Relaxed structures from a DFT study of the Se vacancy at the coherent twin boundary on (111) in ZnSe (F-43m)

They can include metastable forms and reference structures, such as a clean host or a free molecule. Learned potentials proposed many of the starting structures, and made any amorphous part.

A guest at one site (Se119Zn120), relaxed in r2SCAN:
239
Lattice="12.0207 -6.9402 0 0 13.8803 0 0 0 32.7394" pbc="T T T"
Zn 11.797 6.811 0.675
Se 6.014 -3.462 2.435
Se 9.973 -3.455 2.413
Se 4.019 0.02 2.428
Se 8.021 0.036 2.433
Se 2.027 3.47 2.428
Se 6.019 3.475 2.431
Se 10.046 3.556 2.429
Se 0.009 6.939 2.435
Se 4.041 6.928 2.433
Se 8.103 6.922 2.429
Se 1.994 10.365 2.412
Zn 10.536 6.083 2.763
Zn 10.011 -1.129 3.246
Zn 11.964 2.318 3.246
Zn 8.063 2.375 3.235
Zn 6.088 5.795 3.235
Zn 4.027 9.234 3.246
Zn 7.99 9.202 3.246
Zn 6.044 -1.148 3.254
Zn 4.036 2.33 3.283
Zn 2.028 5.808 3.254
Zn 11.999 -4.27 3.359
Zn 2.301 12.527 3.359
Se 10.111 5.838 5.458
Se 8.035 -4.617 5.7
Se 2.009 -1.141 5.722
Se 6.033 -1.138 5.708
Se 10.037 -1.149 5.701
Se 0.017 2.31 5.722
Se 4.048 2.337 5.719
Se 8.053 2.342 5.691
Se 2.031 5.793 5.708
Se 6.055 5.803 5.691
Se 0.019 9.267 5.7
Se 4.023 9.267 5.701
Zn 8.134 4.696 6.418
Zn 4.04 -2.307 6.54
Zn 8.035 -2.309 6.528
Zn 2.057 1.187 6.526
Zn 6.062 1.181 6.531
Zn 10.041 1.17 6.522
Zn 0.022 4.652 6.54
Zn 4.054 4.659 6.531
Zn 11.965 4.654 6.494
Zn 10.013 8.035 6.494
Zn 2.018 8.113 6.528
Zn 6.034 8.11 6.522
Se 8.057 4.652 8.913
Se 10.035 -5.782 8.959
Se 4.025 -2.301 8.991
Se 8.032 -2.305 8.986
Se 2.022 1.167 8.979
Se 6.036 1.173 8.987
Se 10.036 1.165 8.981
Se 0.02 4.636 8.991
Se 4.034 4.641 8.987
Se 2.02 8.108 8.986
Se 6.027 8.109 8.981
Se 0.01 11.581 8.959
Zn 8.035 -4.623 9.798
Zn 2.011 -1.15 9.799
Zn 6.033 -1.142 9.809
Zn 10.032 -1.145 9.81
Zn 0.009 2.316 9.799
Zn 4.029 2.326 9.805
Zn 8.041 2.351 9.783
Zn 2.027 5.795 9.809
Zn 6.056 5.789 9.783
Zn 10.034 5.793 9.803
Zn 0.014 9.27 9.798
Zn 4.025 9.261 9.81
Se 8.027 2.328 12.242
Se 6.03 5.787 12.242
Se 8.028 -4.622 12.253
Se 2.012 -1.151 12.252
Se 6.023 -1.149 12.261
Se 10.03 -1.148 12.261
Se 0.009 2.318 12.253
Se 4.018 2.32 12.257
Se 2.017 5.79 12.261
Se 10.029 5.79 12.254
Se 0.011 9.263 12.253
Se 4.02 9.26 12.261
Zn 6.025 -3.465 13.08
Zn 10.028 -3.464 13.08
Zn 0.009 0.005 13.079
Zn 4.016 0.006 13.078
Zn 8.026 0.016 13.074
Zn 2.013 3.475 13.078
Zn 6.024 3.478 13.075
Zn 10.028 3.477 13.079
Zn 4.026 6.943 13.074
Zn 8.025 6.945 13.079
Zn 0.012 6.951 13.08
Zn 2.014 10.416 13.08
Se 6.016 -3.468 15.534
Se 10.021 -3.467 15.534
Se 0.004 0.002 15.533
Se 4.01 0.002 15.533
Se 8.018 0.006 15.53
Se 2.007 3.472 15.533
Se 6.015 3.473 15.53
Se 10.021 3.473 15.533
Se 0.004 6.944 15.534
Se 4.014 6.941 15.53
Se 8.018 6.942 15.533
Se 2.008 10.412 15.534
Zn 10.02 -5.782 16.356
Zn 4.011 -2.312 16.356
Zn 8.017 -2.309 16.355
Zn 2.006 1.158 16.357
Zn 6.013 1.159 16.355
Zn 10.02 1.16 16.358
Zn 0.003 4.629 16.356
Zn 4.011 4.628 16.355
Zn 8.017 4.629 16.356
Zn 2.009 8.098 16.355
Zn 6.014 8.098 16.358
Zn 0.003 11.569 16.356
Se 8.01 -2.314 18.81
Se 12.017 -2.316 18.81
Se 1.999 1.154 18.811
Se 6.006 1.155 18.81
Se 10.012 1.155 18.813
Se 4.003 4.624 18.81
Se 8.01 4.625 18.811
Se 12.017 4.625 18.81
Se 2 8.094 18.81
Se 6.006 8.094 18.813
Se 10.014 8.095 18.81
Se 4.003 11.565 18.81
Zn 12.016 -4.629 19.634
Zn 6.005 -1.159 19.634
Zn 10.013 -1.16 19.634
Zn 4.002 2.311 19.634
Zn 8.008 2.312 19.636
Zn 12.017 2.311 19.633
Zn 1.999 5.78 19.634
Zn 6.006 5.779 19.636
Zn 10.013 5.781 19.634
Zn 4.002 9.251 19.634
Zn 8.01 9.252 19.633
Zn 1.999 12.721 19.634
Se 12.01 -4.634 22.088
Se 5.996 -1.163 22.089
Se 10.007 -1.165 22.088
Se 3.993 2.305 22.088
Se 7.999 2.309 22.09
Se 12.009 2.309 22.087
Se 1.991 5.775 22.089
Se 5.999 5.772 22.09
Se 10.006 5.777 22.088
Se 3.995 9.248 22.088
Se 8.004 9.246 22.087
Se 1.991 12.718 22.088
Zn 10.007 -3.48 22.918
Zn 3.992 -0.006 22.921
Zn 8.001 -0.007 22.911
Zn 12.009 -0.004 22.915
Zn 1.991 3.461 22.921
Zn 5.991 3.459 22.927
Zn 10.004 3.463 22.916
Zn 3.995 6.933 22.911
Zn 8.001 6.932 22.916
Zn 12.009 6.933 22.919
Zn 1.99 10.406 22.918
Zn 6.001 10.402 22.915
Se 10.004 -3.486 25.379
Se 3.984 -0.012 25.382
Se 7.995 -0.011 25.37
Se 12.002 -0.002 25.375
Se 5.972 3.448 25.389
Se 1.982 3.457 25.382
Se 9.994 3.46 25.376
Se 3.988 6.93 25.37
Se 7.994 6.925 25.376
Se 12.001 6.929 25.379
Se 1.983 10.407 25.379
Se 5.999 10.395 25.375
Zn 12.005 -4.644 26.216
Zn 5.992 -1.17 26.191
Zn 10 -1.169 26.188
Zn 3.967 2.291 26.237
Zn 7.989 2.303 26.195
Zn 12 2.312 26.207
Zn 1.983 5.774 26.191
Zn 5.988 5.767 26.195
Zn 9.998 5.772 26.206
Zn 3.988 9.245 26.188
Zn 8.002 9.236 26.207
Zn 1.98 12.718 26.216
Se 5.988 -1.171 28.642
Se 9.994 -1.171 28.639
Se 7.979 2.299 28.647
Se 1.98 5.771 28.642
Se 5.981 5.761 28.647
Se 3.982 9.241 28.639
Se 11.997 -4.649 28.672
Se 3.931 2.27 28.7
Se 11.993 2.32 28.662
Se 9.992 5.769 28.657
Se 8.006 9.226 28.662
Se 1.972 12.714 28.672
Zn 7.99 -2.333 29.453
Zn 11.997 -2.328 29.458
Zn 5.973 1.145 29.462
Zn 9.991 1.144 29.451
Zn 3.978 4.601 29.462
Zn 7.989 4.612 29.475
Zn 11.991 4.636 29.522
Zn 1.975 8.086 29.453
Zn 5.986 8.081 29.451
Zn 10.01 8.067 29.522
Zn 3.982 11.554 29.458
Zn 1.922 1.11 29.604
Se 7.992 -2.33 31.909
Se 12.004 -2.329 31.912
Se 5.965 1.14 31.918
Se 9.986 1.132 31.903
Se 3.97 4.596 31.918
Se 8.003 4.62 31.921
Se 1.978 8.086 31.909
Se 5.973 8.083 31.903
Se 3.985 11.56 31.912
Se 11.985 4.674 31.973
Se 10.04 8.042 31.973
Se 1.81 1.045 32.083
Zn 9.999 -3.517 32.672
Zn 3.925 0.01 32.686
Zn 7.981 -0.015 32.714
Zn 11.994 -0.013 32.714
Zn 1.971 3.395 32.686
Zn 10.022 3.438 32.729
Zn 6.002 3.465 32.709
Zn 3.977 6.92 32.714
Zn 7.988 6.961 32.729
Zn 1.954 10.418 32.672
Zn 5.986 10.394 32.713

A guest at one site (Se119Zn120), relaxed in r2SCAN:
239
Lattice="12.0207 -6.9402 0 0 13.8803 0 0 0 32.7394" pbc="T T T"
Se 12.009 -6.933 2.447
Se 5.999 -3.463 2.448
Se 10.007 -3.464 2.447
Se 3.994 0.006 2.447
Se 12.008 0.009 2.447
Se 1.991 3.478 2.446
Se 5.996 3.477 2.447
Se 10.005 3.477 2.446
Se 8.003 6.946 2.447
Se 1.992 10.418 2.447
Se 7.998 0.005 2.452
Se 3.995 6.951 2.452
Zn 8.003 -4.62 3.269
Zn 12.009 -4.62 3.272
Zn 5.993 -1.152 3.277
Zn 10.005 -1.15 3.27
Zn 1.991 -1.149 3.272
Zn 3.992 2.319 3.27
Zn 8 2.322 3.268
Zn 12.008 2.324 3.27
Zn 1.989 5.792 3.268
Zn 5.999 5.791 3.269
Zn 10.006 5.79 3.272
Zn 3.994 9.266 3.277
Se 7.997 -4.617 5.722
Se 12.003 -4.619 5.726
Se 5.979 -1.151 5.733
Se 1.98 -1.143 5.727
Se 9.999 -1.148 5.724
Se 3.982 2.32 5.724
Se 7.994 2.329 5.722
Se 12.002 2.332 5.724
Se 1.98 5.794 5.722
Se 5.994 5.795 5.724
Se 10.002 5.795 5.726
Se 3.987 9.278 5.733
Zn 7.99 -2.302 6.547
Zn 5.991 1.168 6.543
Zn 9.998 1.169 6.54
Zn 3.987 4.637 6.54
Zn 1.984 8.109 6.543
Zn 5.989 8.112 6.546
Zn 10 -5.773 6.557
Zn 3.969 -2.291 6.589
Zn 12 -2.309 6.559
Zn 1.979 1.163 6.567
Zn 8 4.643 6.559
Zn 12.003 4.645 6.567
Se 9.992 -5.769 9.014
Se 7.979 -2.3 9.005
Se 11.993 -2.32 9.02
Se 1.973 1.166 9.029
Se 5.987 1.171 9.001
Se 9.994 1.172 8.997
Se 3.982 4.64 8.997
Se 11.997 4.649 9.029
Se 8.006 4.654 9.02
Se 1.979 8.11 9.001
Se 5.981 8.12 9.005
Se 3.931 -2.27 9.058
Zn 7.99 -4.613 9.835
Zn 5.973 -1.144 9.822
Zn 9.991 -1.143 9.81
Zn 3.982 2.327 9.818
Zn 7.989 2.333 9.813
Zn 11.996 2.328 9.818
Zn 1.974 5.795 9.813
Zn 5.986 5.8 9.81
Zn 3.978 9.28 9.822
Zn 11.991 -4.635 9.88
Zn 10.01 5.814 9.88
Zn 1.922 -1.109 9.962
Se 11.985 -4.674 12.331
Se 8.003 -4.62 12.28
Se 5.964 -1.14 12.277
Se 9.986 -1.131 12.262
Se 3.984 2.321 12.272
Se 7.991 2.331 12.269
Se 12.003 2.33 12.272
Se 1.977 5.795 12.269
Se 5.973 5.798 12.261
Se 10.04 5.838 12.331
Se 3.97 9.285 12.277
Se 1.809 -1.044 12.44
Zn 3.925 -0.01 13.044
Zn 1.953 3.463 13.031
Zn 9.998 3.518 13.031
Zn 1.971 10.486 13.044
Zn 6.002 -3.465 13.068
Zn 10.022 -3.437 13.087
Zn 7.981 0.015 13.073
Zn 11.993 0.013 13.073
Zn 5.985 3.487 13.072
Zn 7.988 6.92 13.087
Zn 3.977 6.961 13.073
Zn 11.797 -6.811 13.772
Se 10.046 -3.556 15.527
Se 6.019 -3.475 15.529
Se 4.018 -0.02 15.526
Se 8.02 -0.036 15.532
Se 1.994 3.516 15.512
Se 6.013 3.462 15.534
Se 9.972 3.456 15.512
Se 0.008 6.942 15.534
Se 4.041 6.953 15.531
Se 8.103 6.958 15.527
Se 2.027 10.411 15.526
Zn 10.536 -6.083 15.86
Zn 8.063 -2.375 16.334
Zn 11.963 -2.318 16.345
Zn 10.01 1.13 16.345
Zn 4.027 4.647 16.345
Zn 7.989 4.679 16.345
Zn 6.089 8.085 16.333
Zn 4.036 -2.33 16.382
Zn 6.043 1.148 16.352
Zn 2.027 8.073 16.352
Zn 2.299 1.352 16.456
Zn 11.999 4.271 16.458
Se 10.112 -5.838 18.552
Se 4.049 -2.338 18.819
Se 8.054 -2.343 18.79
Se 2.008 1.14 18.82
Se 6.033 1.138 18.805
Se 10.036 1.15 18.802
Se 0.017 4.615 18.799
Se 4.022 4.614 18.801
Se 8.033 4.619 18.8
Se 2.031 8.087 18.805
Se 6.056 8.077 18.79
Se 0.017 11.571 18.821
Zn 8.136 -4.697 19.51
Zn 11.965 -4.654 19.585
Zn 2.058 -1.188 19.62
Zn 6.065 -1.18 19.623
Zn 10.039 -1.169 19.618
Zn 4.04 2.306 19.632
Zn 8.034 2.311 19.621
Zn 2.016 5.768 19.621
Zn 6.032 5.771 19.618
Zn 10.013 5.846 19.585
Zn 0.022 9.229 19.633
Zn 4.054 9.219 19.623
Se 8.06 -4.654 21.999
Se 0.011 2.299 22.043
Se 10.036 5.781 22.044
Se 2.02 -1.166 22.068
Se 6.037 -1.172 22.073
Se 10.035 -1.167 22.072
Se 4.023 2.299 22.077
Se 8.03 2.305 22.073
Se 2.019 5.774 22.073
Se 6.028 5.773 22.072
Se 0.02 9.247 22.077
Se 4.034 9.238 22.073
Zn 6.062 -3.5 22.865
Zn 10.03 -3.489 22.884
Zn 0.009 -0.005 22.889
Zn 4.03 -0.018 22.897
Zn 8.036 -0.009 22.901
Zn 2.009 3.457 22.887
Zn 6.028 3.463 22.901
Zn 10.031 3.472 22.887
Zn 0.015 6.928 22.901
Zn 4.025 6.925 22.901
Zn 8.036 6.938 22.884
Zn 2.031 10.399 22.897
Se 6.032 -3.482 25.334
Se 10.028 -3.478 25.346
Se 0.011 -0.006 25.348
Se 2.011 3.461 25.349
Se 10.029 3.468 25.349
Se 8.026 6.935 25.346
Se 4.02 -0.009 25.355
Se 8.026 -0.005 25.359
Se 6.02 3.464 25.358
Se 0.011 6.935 25.359
Se 4.017 6.932 25.359
Se 2.018 10.404 25.355
Zn 8.027 -4.634 26.177
Zn 2.014 -1.162 26.178
Zn 6.024 -1.171 26.173
Zn 10.028 -1.166 26.178
Zn 0.008 2.307 26.176
Zn 4.015 2.306 26.178
Zn 8.027 2.31 26.179
Zn 2.013 5.774 26.179
Zn 6.024 5.779 26.178
Zn 10.027 5.78 26.176
Zn 4.027 9.249 26.173
Zn 0.01 9.25 26.178
Se 8.018 -4.629 28.63
Se 2.006 -1.158 28.631
Se 6.014 -1.161 28.627
Se 10.021 -1.16 28.632
Se 0.003 2.311 28.629
Se 4.01 2.311 28.631
Se 8.018 2.312 28.632
Se 2.007 5.78 28.632
Se 6.015 5.782 28.632
Se 10.021 5.782 28.629
Se 0.003 9.252 28.631
Se 4.013 9.253 28.627
Zn 10.02 -5.785 29.454
Zn 4.01 -2.315 29.453
Zn 8.016 -2.316 29.455
Zn 2.006 1.155 29.454
Zn 6.014 1.153 29.452
Zn 10.02 1.154 29.455
Zn 0.003 4.624 29.455
Zn 4.011 4.626 29.455
Zn 8.017 4.626 29.455
Zn 2.008 8.096 29.452
Zn 6.014 8.096 29.455
Zn 0.002 11.566 29.454
Se 10.013 -5.781 31.908
Se 4.003 -2.311 31.908
Se 8.009 -2.311 31.91
Se 12.017 -2.31 31.909
Se 1.999 1.159 31.908
Se 6.006 1.158 31.907
Se 10.012 1.158 31.91
Se 4.003 4.631 31.91
Se 8.009 4.629 31.909
Se 12.016 4.629 31.908
Se 2 8.1 31.907
Se 6.006 8.1 31.91
Zn 12.016 -6.937 32.732
Zn 6.005 -3.467 32.733
Zn 10.013 -3.467 32.732
Zn 4.002 0.003 32.732
Zn 8.007 0.002 32.736
Zn 12.016 0.004 32.732
Zn 1.999 3.473 32.731
Zn 6.005 3.472 32.732
Zn 10.012 3.473 32.731
Zn 4.002 6.945 32.736
Zn 8.009 6.943 32.732
Zn 1.999 10.413 32.732
